Relaxed surfaces of Y3InO6 (Ia-3)

Miller indices refer to the conventional cell with roughly a = 10.5 Å. A slab's termination, or an adsorbate's site, needn't be the most stable one. Unless it was free, the lattice is the bulk crystal's, which may come from another functional.

A (111) slab (16 In, 96 O and 48 Y atoms), relaxed in r2SCAN+rVV10:
160
Lattice="14.8218 0 0 7.4109 12.8361 0 0 0 26.4659" pbc="T T F"
O 14.801 2.014 7.701
O 9.166 11.847 7.701
O 20.499 11.81 7.701
O 3.76 1.964 8.038
O 11.241 2.274 8.038
O 7.232 8.598 8.038
O 7.204 2.156 8.139
O 9.353 5.161 8.139
O 5.676 5.52 8.139
O 12.688 5.156 8.232
O 18.834 8.41 8.232
O 12.943 12.106 8.232
In 0 0 8.455
Y 9.26 2.967 8.483
Y 5.35 3.333 8.483
Y 7.623 6.536 8.483
Y 11.468 0.143 8.585
Y 1.801 2.833 8.585
Y 8.964 9.86 8.585
In 7.302 0.12 8.847
Y 13.173 3.045 8.78
In 11.067 6.264 8.847
In 3.863 6.452 8.847
Y 20.42 9.886 8.78
Y 10.872 12.741 8.78
Y 14.468 6.229 9.021
Y 17.015 9.416 9.021
Y 12.982 10.028 9.021
O 16.446 7.233 9.152
O 12.862 7.813 9.152
O 15.157 10.627 9.152
O 9.314 0.692 9.315
O 3.353 4.424 9.315
O 9.566 7.72 9.315
O 15.122 4.185 9.559
O 10.885 10.484 9.559
O 18.459 11.003 9.559
O 13.096 0.928 9.759
O 1.666 1.031 9.759
O 7.47 10.878 9.759
O 5.735 3.24 10.649
O 9.148 3.346 10.649
O 7.35 6.249 10.649
O 7.084 0.066 11.009
O 11.222 6.102 11.009
O 3.926 6.668 11.009
O 12.827 3.503 11.078
O 20.196 9.357 11.078
O 11.442 12.812 11.078
O 14.506 6.421 11.198
O 16.829 9.352 11.198
O 13.13 9.899 11.198
Y 9.016 1.203 11.519
Y 3.945 4.426 11.519
Y 9.272 7.207 11.519
Y 16.631 7.152 11.531
Y 12.7 7.694 11.531
Y 15.135 10.827 11.531
In 14.785 4.229 11.724
In 7.411 4.279 11.703
In 18.589 10.69 11.724
In 11.092 10.754 11.724
Y 2.097 0.899 11.907
Y 5.518 1.364 11.933
Y 12.995 1.367 11.907
Y 10.881 4.097 11.933
Y 5.833 7.375 11.933
Y 7.141 10.57 11.907
O 15.084 2.126 12.245
O 9.121 11.546 12.245
O 20.26 12 12.245
O 16.764 5.032 12.345
O 10.797 8.638 12.345
O 16.904 12.002 12.345
O 10.858 1.888 12.55
O 3.617 2.489 12.55
O 7.758 8.46 12.55
O 7.469 2.342 12.762
O 5.705 5.197 12.762
O 9.059 5.297 12.762
O 13.173 7.539 13.704
O 16.528 7.639 13.704
O 14.764 10.494 13.704
O 14.475 4.377 13.916
O 18.616 10.347 13.916
O 11.375 10.948 13.916
O 5.329 0.834 14.121
O 11.436 4.198 14.121
O 5.468 7.804 14.121
O 1.972 0.836 14.221
O 13.111 1.29 14.221
O 7.149 10.71 14.221
Y 16.399 5.461 14.533
Y 11.352 8.739 14.533
Y 16.714 11.472 14.533
Y 15.092 2.266 14.559
Y 9.238 11.469 14.559
Y 20.135 11.937 14.559
In 3.644 2.147 14.742
In 11.141 2.083 14.742
In 7.448 8.607 14.742
In 14.822 8.557 14.763
Y 7.098 2.009 14.935
Y 9.533 5.142 14.935
Y 12.961 5.629 14.947
Y 5.602 5.684 14.935
Y 18.288 8.41 14.947
Y 13.217 11.633 14.947
O 9.103 2.937 15.268
O 5.403 3.484 15.268
O 7.727 6.415 15.268
O 10.791 0.024 15.388
O 2.036 3.479 15.388
O 9.405 9.333 15.388
O 18.307 6.168 15.457
O 11.01 6.734 15.457
O 15.149 12.77 15.457
O 14.883 6.587 15.817
O 13.084 9.49 15.817
O 16.498 9.596 15.817
O 14.762 1.958 16.707
O 20.566 11.805 16.707
O 9.137 11.908 16.707
O 3.774 1.833 16.907
O 11.348 2.352 16.907
O 7.111 8.651 16.907
O 12.667 5.116 17.151
O 18.879 8.412 17.151
O 12.919 12.144 17.151
O 7.076 2.209 17.314
O 9.37 5.023 17.314
O 5.786 5.603 17.314
Y 9.251 2.808 17.445
Y 5.218 3.42 17.445
Y 7.764 6.607 17.445
In 18.369 6.384 17.619
In 11.166 6.572 17.619
In 14.93 12.716 17.619
Y 11.36 0.095 17.686
Y 1.813 2.95 17.686
Y 9.059 9.791 17.686
Y 13.269 2.976 17.88
Y 20.432 10.003 17.88
Y 10.765 12.693 17.88
In 0 0 18.011
Y 14.61 6.3 17.983
Y 16.883 9.503 17.983
Y 12.973 9.87 17.983
O 9.289 0.73 18.234
O 3.398 4.426 18.234
O 9.545 7.68 18.234
O 16.557 7.317 18.327
O 12.88 7.675 18.327
O 15.029 10.68 18.327
O 15.001 4.238 18.428
O 10.991 10.562 18.428
O 18.473 10.872 18.428
O 1.734 1.026 18.765
O 13.067 0.989 18.765
O 7.432 10.822 18.765

A (110) slab (8 In, 48 O and 24 Y atoms), relaxed in r2SCAN+rVV10 with the first 33 atoms held:
80
Lattice="9.0765 0 0 -3.0255 8.5574 0 0 0 28.8467" pbc="T T F"
Y 7.77 1.362 11.609
Y 1.719 5.641 11.609
O 2.028 3.43 11.729
O 0.878 7.787 11.739
O 0.878 0.807 11.802
Y 4.332 3.355 11.862
O 3.904 8.521 13.137
Y 7.357 4.425 13.208
O -2.344 6.648 13.21
O 3.707 1.807 13.388
In 1.513 2.139 13.461
O -0.681 2.472 13.534
In 4.538 6.418 13.461
O 2.344 6.188 13.713
Y 1.719 8.411 13.714
O 5.173 4.315 13.786
Y 7.77 0.924 15.061
O 2.147 3.472 15.12
O 0.998 0.849 15.193
O -0.878 5.049 15.183
Y 4.332 2.917 15.314
Y -1.719 7.195 15.314
O 5.053 7.273 15.445
O 0.468 7.642 15.435
O 5.583 1.042 15.508
Y 1.306 5.495 15.567
O 5.37 4.176 16.842
O 8.079 2.134 16.916
Y 1.306 2.286 16.914
O 2.557 6.6 17.094
In 4.538 0 17.167
O 3.494 1.958 17.24
In -1.513 4.279 17.167
O 5.099 0.779 7.782
Y 1.694 5.075 7.83
O 5.406 7.96 7.835
O 3.887 5.091 7.867
Y 4.33 2.889 8.037
O -0.456 5.361 8.021
Y -1.708 7.134 8.036
O 2.043 3.034 8.108
Y 7.239 1.207 8.226
O 6.418 3.285 8.251
Y 4.348 6.561 9.403
O -0.691 8.431 9.379
O 2.003 6.397 9.503
O -0.475 2.295 9.693
In -1.495 4.246 9.697
In 1.495 8.549 9.724
O 6.547 6.238 9.809
Y 1.688 1.985 10.009
O 6.691 0.112 10.061
O 3.988 2.112 10.062
O 4.035 5.588 11.444
Y -1.302 7.34 11.384
O 6.521 3.221 11.451
O -0.474 5.194 11.459
Y 4.75 6.254 17.368
O -2.004 6.408 17.449
O 0.698 4.393 17.524
O 0.962 1.176 18.798
Y 4.72 3.038 18.781
O 5.56 0.915 18.887
O 0.469 7.503 18.919
Y 7.753 1.32 19.013
O 6.953 3.508 19.14
O 3.861 5.053 19.138
Y 1.723 5.637 19.108
O 5.09 7.687 19.072
Y -1.736 7.576 19.424
O 3.607 2.338 20.528
O 0.844 4.219 20.55
Y 4.252 0.17 20.602
In 1.495 2.092 20.689
In 4.519 6.389 20.659
O 6.488 5.885 20.926
O 2.617 7.012 20.936
Y -1.223 4.063 20.977
O -0.693 1.968 21.058
O 2.143 0.096 21.154

A (111) slab (24 In, 144 O and 72 Y atoms), relaxed in r2SCAN+rVV10 with the first 80 atoms held:
240
Lattice="14.8218 0 0 7.4109 12.8361 0 0 0 32.5169" pbc="T T F"
O 13.163 7.515 13.701
O 16.554 7.642 13.701
O 14.749 10.515 13.701
O 14.497 4.382 13.914
O 18.6 10.364 13.914
O 11.368 10.926 13.914
O 5.364 0.807 14.111
O 11.441 4.242 14.111
O 5.428 7.787 14.111
O 1.973 0.849 14.231
O 13.1 1.284 14.231
O 7.16 10.702 14.231
Y 15.075 2.286 14.539
Y 16.421 5.495 14.539
Y 11.37 8.704 14.539
Y 9.264 11.474 14.539
Y 16.675 11.474 14.539
Y 20.127 11.913 14.539
In 3.705 2.139 14.746
In 11.116 2.139 14.746
In 7.411 8.557 14.746
In 14.822 8.557 14.746
Y 7.158 1.993 14.952
Y 9.517 5.202 14.952
Y 5.558 5.641 14.952
Y 12.969 5.641 14.952
Y 18.274 8.411 14.952
Y 13.222 11.62 14.952
O 9.133 2.994 15.261
O 5.438 3.43 15.261
O 7.662 6.412 15.261
O 10.792 0.036 15.38
O 2.047 3.472 15.38
O 9.394 9.328 15.38
O 18.276 6.188 15.577
O 11.043 6.75 15.577
O 15.146 12.733 15.577
O 14.895 6.6 15.79
O 13.09 9.473 15.79
O 16.481 9.6 15.79
O 14.749 1.958 16.726
O 20.574 11.794 16.726
O 9.143 11.92 16.726
O 3.779 1.807 16.94
O 11.368 2.369 16.94
O 7.086 8.66 16.94
O 12.775 5.086 17.137
O 18.852 8.521 17.137
O 12.838 12.066 17.137
O 7.16 2.145 17.256
O 9.384 5.128 17.256
O 5.689 5.563 17.256
Y 11.37 0.146 17.564
Y 1.853 2.917 17.564
Y 9.264 2.917 17.564
Y 5.305 3.355 17.564
Y 7.664 6.564 17.564
Y 9.01 9.773 17.564
In 0 0 17.771
In 7.411 0 17.771
In 3.705 6.418 17.771
In 11.116 6.418 17.771
Y 13.222 3.063 17.978
Y 14.569 6.272 17.978
Y 16.928 9.481 17.978
Y 12.969 9.919 17.978
Y 20.38 9.919 17.978
Y 10.863 12.69 17.978
O 16.544 7.273 18.286
O 12.848 7.708 18.286
O 15.073 10.691 18.286
O 9.394 0.77 18.406
O 3.381 4.315 18.406
O 9.457 7.75 18.406
O 15.146 4.176 18.603
O 10.865 10.467 18.603
O 18.454 11.029 18.603
O 13.09 0.916 18.816
O 1.659 1.042 18.816
O 7.484 10.878 18.816
O 14.797 2.01 7.709
O 20.504 11.81 7.709
O 9.164 11.852 7.709
O 3.76 1.96 8.038
O 11.245 2.276 8.038
O 7.228 8.6 8.038
O 7.206 2.156 8.126
O 9.352 5.163 8.126
O 5.675 5.517 8.126
O 12.69 5.156 8.229
O 18.834 8.412 8.229
O 12.942 12.104 8.229
In 0 0 8.466
Y 9.261 2.97 8.477
Y 5.352 3.331 8.477
Y 7.619 6.536 8.477
Y 11.469 0.145 8.583
Y 1.802 2.831 8.583
Y 8.962 9.86 8.583
In 7.302 0.122 8.836
Y 13.173 3.046 8.788
In 11.065 6.263 8.836
In 3.866 6.451 8.836
Y 20.419 9.885 8.788
Y 10.874 12.741 8.788
Y 14.47 6.229 9.016
Y 17.014 9.417 9.016
Y 12.981 10.026 9.016
O 16.448 7.234 9.147
O 12.863 7.811 9.147
O 15.155 10.627 9.147
O 9.315 0.692 9.302
O 3.353 4.423 9.302
O 9.565 7.721 9.302
O 15.124 4.186 9.562
O 10.885 10.481 9.562
O 18.456 11.005 9.562
O 13.091 0.928 9.767
O 1.669 1.035 9.767
O 7.473 10.873 9.767
O 5.739 3.235 10.641
O 9.151 3.352 10.641
O 7.343 6.249 10.641
O 7.088 0.069 10.993
O 11.218 6.104 10.993
O 3.927 6.663 10.993
O 12.829 3.508 11.086
O 20.191 9.357 11.086
O 11.445 12.808 11.086
O 14.51 6.425 11.196
O 16.825 9.354 11.196
O 13.13 9.893 11.196
Y 9.022 1.208 11.508
Y 3.946 4.419 11.508
Y 9.265 7.209 11.508
Y 16.638 7.151 11.522
Y 12.696 7.688 11.522
Y 15.132 10.834 11.522
In 14.788 4.237 11.725
In 7.411 4.279 11.711
In 11.097 10.747 11.725
In 18.58 10.689 11.725
Y 2.105 0.905 11.912
Y 5.534 1.363 11.936
Y 12.986 1.37 11.912
Y 10.875 4.111 11.936
Y 5.824 7.362 11.936
Y 7.142 10.561 11.912
O 15.08 2.126 12.251
O 16.774 5.037 12.347
O 10.797 8.627 12.347
O 9.123 11.55 12.251
O 16.895 12.008 12.347
O 20.263 11.996 12.251
O 10.856 1.9 12.558
O 3.629 2.484 12.558
O 7.748 8.451 12.558
O 7.487 2.332 12.751
O 5.687 5.186 12.751
O 9.058 5.318 12.751
O 5.763 3.239 19.765
O 9.135 3.371 19.765
O 7.335 6.225 19.765
O 7.074 0.106 19.959
O 11.193 6.073 19.959
O 3.966 6.657 19.959
O 12.869 3.521 20.17
O 20.16 9.385 20.17
O 11.436 12.767 20.17
O 14.564 6.432 20.266
O 16.791 9.397 20.266
O 13.11 9.843 20.266
Y 8.997 1.195 20.581
Y 3.947 4.447 20.581
Y 9.288 7.194 20.581
Y 16.658 7.187 20.604
Y 12.717 7.652 20.604
Y 15.09 10.833 20.604
In 7.411 4.279 20.806
In 14.855 4.32 20.792
In 11.136 10.647 20.792
In 18.474 10.705 20.792
Y 2.126 0.87 20.995
Y 5.557 1.348 21.009
Y 13.005 1.406 20.995
Y 10.876 4.139 21.009
Y 5.8 7.349 21.009
Y 7.101 10.56 20.995
O 15.133 2.133 21.321
O 9.102 11.5 21.321
O 20.23 12.039 21.321
O 16.814 5.05 21.43
O 10.788 8.586 21.43
O 16.863 12.037 21.43
O 10.895 1.894 21.524
O 3.604 2.453 21.524
O 7.734 8.488 21.524
O 7.478 2.309 21.875
O 5.671 5.205 21.875
O 9.083 5.322 21.875
O 13.153 7.522 22.75
O 16.553 7.629 22.75
O 14.76 10.52 22.75
O 14.519 4.372 22.955
O 18.598 10.388 22.955
O 11.348 10.912 22.955
O 5.257 0.837 23.215
O 11.469 4.134 23.215
O 5.507 7.865 23.215
O 1.959 0.746 23.37
O 13.196 1.323 23.37
O 7.078 10.767 23.37
Y 15.173 2.329 23.501
Y 9.252 11.367 23.501
Y 20.04 11.976 23.501
In 10.956 2.106 23.681
In 3.757 2.295 23.681
Y 16.47 5.511 23.729
In 7.52 8.435 23.681
Y 11.359 8.653 23.729
Y 16.636 11.508 23.729
Y 13.02 5.726 23.934
Y 18.175 8.413 23.934
Y 13.271 11.533 23.934
Y 7.202 2.022 24.04
Y 9.47 5.227 24.04
Y 5.56 5.588 24.04
In 14.822 8.557 24.051
O 10.81 0.145 24.288
O 2.132 3.402 24.288
O 9.291 9.289 24.288
O 9.147 3.04 24.391
O 5.47 3.394 24.391
O 7.616 6.402 24.391
O 18.399 6.281 24.479
O 11.062 6.598 24.479
O 15.005 12.793 24.479
O 14.846 6.547 24.807
O 13.069 9.541 24.807
O 16.551 9.584 24.807
